Relaxed structures: amorphous Nb45Ta33Hf22 oxide

A learned potential made each cell by melting and quenching, and DFT then relaxed it at 0 K.

A cell of the glass, with its volume free (Hf6Nb14O72Ta10), relaxed in r2SCAN+rVV10:
102
Lattice="11.4921 0 0 0 11.4921 0 0 0 11.4921" pbc="T T T"
O 1.58 0.775 0.115
O 6.911 6.195 0.058
O 4.042 6.086 0.291
O 10.128 7.418 0.546
O 7.8 9.81 0.539
O 1.196 5.525 0.588
O 10.538 10.352 0.562
Nb 3.353 11.408 0.61
Nb 6.66 0.125 0.732
O 1.502 8.199 0.821
O 5.215 10.25 0.937
Nb 4.623 2.757 0.997
Hf 10.465 0.741 1.138
O 0.012 2.675 1.095
O 2.817 3.812 1.148
O 6.448 1.958 1.521
O 8.931 5.122 1.48
O 8.561 0.769 1.636
O 3.493 1.458 1.835
Ta 1.024 3.971 1.907
O 3.147 10.209 2.124
O 5.34 4.105 2.213
O 11.196 5.079 2.721
Hf 1.893 8.608 2.749
O 6.444 11.257 2.835
O 11.474 9.192 2.931
Ta 5.165 9.842 2.935
O 11.218 0.505 2.999
Nb 7.714 1.706 3.257
O 8.961 3.124 3.338
Ta 9.402 5.071 3.329
O 6.47 8.524 3.309
O 8.854 6.948 3.443
O 3.811 8.07 3.444
O 1.494 3.256 3.579
O 3.508 4.895 3.745
O 1.542 7.07 4.049
Ta 5.53 4.347 4.058
O 7.396 5.091 4.137
O 6.341 2.601 4.165
Ta 0.011 10.579 4.155
Ta 7.204 7.116 4.344
O 1.876 9.941 4.391
O 8.311 0.657 4.625
O 3.273 1.649 4.604
O 5.387 6.316 4.593
O 4.615 10.488 4.584
Nb 3.32 6.596 4.662
Nb 2.692 3.374 5.084
O 10.321 5.51 5.101
O 10.013 10.104 5.156
Hf 3.003 11.371 5.313
O 0.91 0.321 5.635
O 4.49 3.785 5.621
O 1.851 5.16 5.614
Nb 0.309 6.208 5.967
O 7.578 7.583 6.05
Hf 9.22 0.055 6.279
O 10.212 1.726 6.414
O 3.359 6.967 6.473
O 0.483 8.055 6.455
O 1.621 2.731 6.577
O 3.206 0.136 7.241
Nb 0.415 1.451 7.176
O 7.674 0.2 7.465
O 10.885 10.884 7.591
O 8.965 5.403 7.735
O 0.106 5.539 7.657
O 4.285 9.028 7.673
O 9.786 8.219 7.759
Ta 11.38 9.095 8.031
Hf 7.98 7.284 8.054
Hf 3.217 7.42 8.444
O 1.887 9.04 8.438
O 7.005 9.027 8.406
O 11.055 2.879 8.574
Nb 3.649 10.439 8.608
O 1.239 0.875 8.833
Nb 10.188 4.595 8.808
O 6.446 6.215 8.8
Ta 7.224 10.761 8.979
O 5.334 11.108 9.062
O 3.915 5.556 9.248
O 9.021 10.217 9.647
O 1.831 6.629 9.896
O 4.581 8.01 9.939
O 11.285 8.608 9.948
O 8.585 7.53 10.093
O 1.603 3.548 10.225
O 8.757 4.356 10.176
O 10.718 5.768 10.232
Nb 0.705 1.883 10.334
Nb 5.407 6.429 10.355
O 3.086 10.513 10.472
O 7.357 0.467 10.565
O 10.468 1.365 10.698
O 4.446 3.612 10.856
Ta 2.822 4.975 10.871
Nb 0.448 7.216 11.174
Nb 9.319 9.204 11.189
Ta 8.792 5.91 11.258
O 4.884 0.949 11.404

A cell of the glass, with its volume free (Hf7Nb13O69Ta9), relaxed in r2SCAN+rVV10:
98
Lattice="11.0769 0 0 0 11.0769 0 0 0 11.0769" pbc="T T T"
O 8.818 1.328 0.047
O 6.39 6.514 0.161
O 4.043 7.496 0.209
O 6.34 11.07 0.29
Ta 6.563 4.53 0.506
O 2.49 3.59 0.67
O 10.748 3.314 0.831
O 6.425 2.666 1.083
Nb 7.604 1.09 1.371
O 1.641 7.647 1.474
O 7.968 4.757 1.774
Hf 5.192 7.178 1.836
Ta 1.174 3.781 1.98
O 5.229 5.071 2.029
O 0.355 5.508 2.191
O 8.488 10.578 2.15
O 7.135 7.299 2.483
O 4.704 8.948 2.519
O 8.698 2.251 2.572
O 0.886 2.262 2.99
Nb 1.576 6.681 3.145
O 2.424 4.675 3.24
O 3.588 6.721 3.319
Ta 8.259 3.839 3.43
O 6.732 0.678 3.452
O 4.242 2.887 3.477
Nb 4.327 4.8 3.811
O 0.809 8.182 4.027
O 9.092 8.59 4.037
Ta 8.199 10.276 3.988
Nb 7.756 7.209 4.174
O 4.178 0.182 4.271
Nb 5.346 1.633 4.33
O 6.687 3.404 4.271
O 6.656 9.077 4.31
O 8.893 5.59 4.358
Hf 4.632 9.37 4.398
O 5.987 6.1 4.517
Hf 0.041 1.68 4.691
O 9.752 3.333 4.656
O 0.701 5.76 4.747
O 1.21 11.062 4.742
O 9.437 0.488 4.777
O 2.952 8.667 5.279
Nb 1.018 9.428 5.503
O 0.99 3.261 5.62
O 4.353 4.647 5.624
Ta 10.566 4.833 5.685
O 5.597 1.487 6.149
O 7.898 10.208 6.069
O 7.432 7.187 6.203
O 10.452 9.69 6.262
O 5.103 8.907 6.5
Hf 6.03 5.485 6.578
O 10.866 1.445 6.782
O 10.197 6.452 6.796
O 3.12 2.306 6.906
Ta 9.312 0.149 7.037
O 8.246 1.788 6.987
O 1.905 6.879 7.022
O 8.132 4.666 7.089
Nb 3.341 8.058 7.165
Hf 7.01 8.875 7.312
O 1.866 9.547 7.36
Ta 1.326 2.67 7.53
O -0.001 4.3 7.5
O 4.585 6.531 7.547
O 5.823 3.681 7.628
Ta 4.742 2.012 7.852
O 2.337 4.437 8.18
Nb 8.796 6.455 8.155
Nb 7.784 3.108 8.259
O 8.71 8.26 8.291
O 1.652 0.845 8.358
O 7.731 10.675 8.382
O 4.672 0.157 8.495
Hf 0.807 6.018 8.479
O 6.825 6.384 8.474
O 10.282 10.681 8.6
O 6.497 1.757 9.048
O 9.451 2.709 9.044
O 3.482 8.183 9.05
Nb 1.015 10.401 9.142
O 6.052 8.937 9.214
O 10.023 5.961 9.415
O 0.803 8.126 9.401
O 3.832 2.57 9.465
O 0.951 2.962 9.504
Nb 6.239 10.895 9.515
Hf 5.208 6.997 9.59
O 7.443 4.143 9.98
Nb 2.995 4.158 9.983
O 4.673 4.985 10.216
O 1.986 5.961 10.169
Ta 10.555 2.131 10.493
O 2.198 9.862 10.634
O 0.367 0.518 10.657
Nb 2.184 8.005 10.766

A cell of the glass, with its volume free (Hf6Nb14O72Ta10), relaxed in r2SCAN+rVV10:
102
Lattice="11.4521 0 0 0 11.4521 0 0 0 11.4521" pbc="T T T"
O 4.896 3.582 0.043
O 10.268 2.793 0.337
O 0.574 7.862 0.281
Hf 2.947 3.2 0.373
O 3.671 8.429 0.455
O 3.057 5.128 1.04
O 1.09 3.277 1.202
Ta 11.375 1.615 1.34
Ta 10.926 4.531 1.268
Ta 5.817 11.014 1.348
O 7.439 2.909 1.383
O 3.656 10.837 1.499
O 7.666 10.801 1.454
O 9.153 5.133 1.607
Ta 7.322 5.049 1.874
O 3.512 2.389 2.13
O 10.215 9.046 2.1
O 0.081 6.05 2.204
Nb 3.423 8.894 2.209
O 1.527 9.488 2.175
O 9.906 0.834 2.292
O 7.119 6.838 2.325
Ta 0.349 8.035 2.265
O 5.605 9.338 2.369
O 1.363 0.907 2.502
O 2.272 7.244 2.639
O 5.369 0.712 2.72
Nb 3.53 5.723 2.683
O 10.596 3.195 2.805
Nb 3.242 0.738 2.878
O 5.411 4.79 2.863
Hf 9.044 10.463 2.852
O 4.564 7.343 3.136
Nb 8.992 2.387 3.499
O 7.758 3.935 3.6
Nb 6.371 8.093 3.719
O 7.879 9.106 3.816
O 3.479 9.949 3.943
O 8.126 0.706 4.025
O 2.759 4.857 4.09
O 0.11 8.101 4.332
O 10.213 10.666 4.621
O 3.202 1.119 4.736
Hf 5.993 4.295 4.788
O 9.286 6.475 4.825
O 6.676 6.347 4.888
O 9.657 2.34 5.167
O 5.641 8.827 5.418
O 5.58 2.495 5.662
O 0.781 5.555 5.663
Ta 10.937 6.846 5.655
Hf 3.599 9.44 5.848
O 4.595 5.115 5.922
O 2.903 7.481 5.861
Hf 8.953 0.484 5.958
Nb 2.803 5.664 5.982
Nb 11.387 10.005 5.989
O 7.54 4.287 6.223
O 1.75 10.245 6.192
Ta 4.157 1.505 6.33
Nb 8.016 6.28 6.306
O 7.576 10.624 6.431
O 4.664 11.101 6.417
O 2.718 2.772 6.717
O 10.945 8.389 6.822
O 7.651 7.978 6.872
O 10.554 11.226 7.066
O 9.752 6.018 7.214
Ta 6.366 9.446 7.287
O 8.278 1.754 7.398
O 2.478 5.181 7.742
O 4.565 8.851 7.771
Ta 7.736 3.395 7.959
O 6.997 5.621 8.193
O 4.374 1.481 8.32
Ta 1.754 3.433 8.27
O 0.029 4.116 8.284
O 6.164 10.91 8.644
O 1.347 1.445 8.682
O 0.086 6.964 8.889
O 9.057 3.978 9.067
O 6.678 8.387 9.127
Nb 10.386 5.477 9.234
O 6.504 2.904 9.267
O 2.751 7.73 9.55
O 3.411 10.577 9.509
O 0.871 9.949 9.563
Nb 4.934 0.329 9.703
Nb 7.03 6.619 9.762
O 2.395 3.686 9.949
Nb 1.765 0.228 9.969
O 8.935 6.557 9.998
Nb 1.054 8.135 9.982
Hf 4.56 8.58 9.995
O 5.353 6.799 10.558
O 3.149 1.256 10.853
O 11.145 5.167 10.911
O 5.399 10.152 11.019
Nb 6.533 2.997 11.227
O 0.489 0.523 11.346
O 5.958 1.09 11.265
O 7.073 5.026 11.382

A cell of the glass, with its volume free (Hf6Nb14O72Ta10), relaxed in r2SCAN+rVV10:
102
Lattice="11.342 0 0 0 11.342 0 0 0 11.342" pbc="T T T"
O 6.214 10.646 0.024
Ta 3.846 6.453 0.085
O 4.604 1.965 0.23
O 9.739 3.408 0.223
O 11.104 0.861 0.287
O 1.068 9.276 0.429
O 1.177 4.563 0.544
O 7.09 7.961 0.483
O 10.879 6.847 0.556
O 9.594 9.797 0.576
Ta 6.433 1.016 0.726
O 4.26 8.606 0.694
Nb 0.174 2.858 0.844
O 6.871 3.058 1.074
O 2.325 7.004 1.304
O 3.015 11.084 1.275
O 8.161 0.742 1.441
O 8.161 5.485 1.438
Nb 10.003 0.151 1.539
O 5.202 6.308 1.475
Ta 2.693 9.252 1.491
Nb 8.525 3.742 1.664
Ta 3.473 1.567 1.837
O 1.689 2.165 1.801
Nb 0.728 5.902 1.754
Ta 6.938 6.943 2.147
O 5.39 0.869 2.33
O 10.3 2.02 2.357
O 11.026 4.296 2.478
O 3.976 3.386 2.552
O 8.801 7.617 2.744
O 6.476 8.669 2.94
O 10.86 10.738 2.993
O 11.266 6.986 3.242
O 2.7 9.024 3.29
O 1.969 5.444 3.424
O 8.61 3.617 3.588
O 3.297 1.002 3.71
O 6.727 5.884 3.729
Nb 3.399 4.343 4.035
Hf 10.624 3.1 4.261
Nb 9.394 7.92 4.436
O 6.863 0.071 4.45
Nb 5.174 0.935 4.5
O 5.919 2.668 4.515
O 4.754 10.217 4.537
O 8.769 9.809 4.611
Ta 6.613 9.475 4.656
O 0.448 1.469 4.773
O 9.227 1.508 4.878
Ta 0.685 6.511 4.942
Hf 10.324 11.237 4.916
O 2.675 3.128 5.125
O 5.158 7.939 5.057
O 4.503 5.329 5.181
O 2.345 7.303 5.209
O 11.178 8.501 5.207
Nb 3.394 8.93 5.247
O 0.383 4.643 5.266
O 9.786 6.25 5.291
O 7.606 7.737 5.258
Hf 7.707 2.901 5.379
Nb 6.125 6.284 5.551
Hf 2.285 1.115 5.694
O 2.314 10.389 5.715
O 4.282 1.041 6.112
O 9.587 3.696 6.051
O 7.052 4.611 6.297
O 6.554 9.814 6.635
O 10.902 10.736 6.709
O 7.371 1.685 6.995
Nb 10.241 5.253 7.013
O 0.273 6.733 6.971
O 3.707 8.354 7.094
O 9.27 8.59 7.149
Hf 11.259 8.898 7.332
O 6.164 6.675 7.412
O 1.604 1.653 7.51
Ta 7.847 9.496 7.891
O 8.939 5.966 8.052
O 0.049 4.196 8.163
Hf 7.05 5.161 8.383
O 1.584 9.392 8.434
O 10.074 1.594 8.663
Nb 8.106 1.736 8.666
Ta 0.38 2.437 8.657
O 8.319 3.55 8.67
O 5.473 3.706 8.686
Nb 3.147 8.544 8.85
O 8.279 11.057 8.757
O 7.101 8.555 9.292
O 10.618 8.615 9.379
O 4.368 9.702 9.6
O 2.556 7.171 10.029
O 5.056 7.141 10.118
O 6.823 1.788 10.197
O 1 2.574 10.373
O 6.773 4.962 10.438
Nb 5.55 3.598 10.491
Ta 5.882 8.848 10.718
O 3.985 4.631 10.972
Nb 10.78 8.583 11.174

A cell of the glass, with its volume free (Hf7Nb13O69Ta9), relaxed in r2SCAN+rVV10:
98
Lattice="11.2663 0 0 0 11.2663 0 0 0 11.2663" pbc="T T T"
Nb 10.607 0.62 0.066
O 2.574 4.689 0.058
O 4.833 3.087 0.191
O 1.353 11.031 0.308
O 6.284 7.906 0.387
O 0.717 7.509 0.456
Ta 3.956 1.542 0.562
O 0.304 2.469 0.613
Nb 4.304 5.07 0.658
Hf 1.888 9.12 0.726
O 8.73 4.123 1.001
O 3.79 9.306 1.272
O 6.267 4.673 1.449
O 9.34 7.467 1.383
O 4.244 6.739 1.456
O 5.084 0.634 1.775
O 10.62 0.419 1.936
O 7.64 1.652 1.931
O 2.769 2.03 2.033
Nb 5.234 8.38 2.046
O 6.933 9.286 2.386
Hf 0.715 1.917 2.506
Nb 8.583 3.106 2.571
O 0.98 9.309 2.56
O 4.006 4.584 2.683
Ta 8.331 8.02 2.812
O 6.688 6.83 2.912
O 10.276 2.825 3.138
Hf 6.234 1.153 3.308
Ta 5.997 5.016 3.395
O 9.411 9.527 3.478
O 5.46 2.959 3.725
O 1.495 3.373 3.733
O 7.777 4.475 3.721
O 4.653 8.484 3.816
O 1.095 0.392 3.935
Nb 3.301 3.2 3.893
Nb 11.2 9.904 3.894
O 9.105 6.88 4.184
O 7.88 2.01 4.386
O 6.069 10.822 4.455
O 3.481 1.385 4.629
O 0.138 8.323 4.918
O 5.299 5.589 5.001
Nb 5.313 9.417 5.413
Ta 2.262 0.242 5.531
O 3.337 10.037 5.461
O 9.841 4.028 5.601
O 6.63 8.143 5.65
O 3.254 3.772 5.709
Nb 9.375 5.85 5.722
O 9.955 0.925 5.765
Nb 8.865 2.399 5.93
O 0.531 10.399 5.927
O 7.764 5.685 6.497
Hf 5.86 6.495 6.734
O 10.64 6.677 6.794
O 4.455 8.048 6.923
Ta 0.067 8.564 6.855
O 1.613 1.28 7.022
O 5.669 10.714 6.969
O 7.453 2.208 7.148
O 9.479 8.953 7.216
Hf 10.965 0.636 7.527
Ta 3.573 3.57 7.548
O 1.731 7.96 7.566
O 4.753 4.951 7.695
O 9.844 2.415 7.909
O 4.361 1.909 8
O 3.162 10.613 8.037
O 0.202 10.073 8.328
O 9.081 0.067 8.443
Ta 3.302 8.623 8.427
O 2.043 3.914 8.543
O 6.683 6.85 8.522
Nb 5.145 0.15 8.558
Ta 8.259 1.887 8.963
Nb 9.284 9.492 9.07
O 5.111 9.476 9.188
O 6.68 0.811 9.368
O 0.298 1.161 9.521
O 10.33 7.806 9.501
Hf 2.068 0.101 9.643
O 4.02 7.319 9.586
O 7.634 9.05 9.594
O 7.573 3.546 9.663
Nb 5.932 7.843 9.859
O 2.27 9.287 10.003
O 4.081 0.229 10.369
Hf 1.212 3.592 10.383
O 2.492 2 10.497
O 11.073 5.101 10.567
O 5.593 5.572 10.561
O 8.428 6.21 10.592
O 9.136 1.598 10.686
O 10.038 10.201 10.778
Ta 7.378 4.81 11.028
Nb 10.412 6.773 11.015
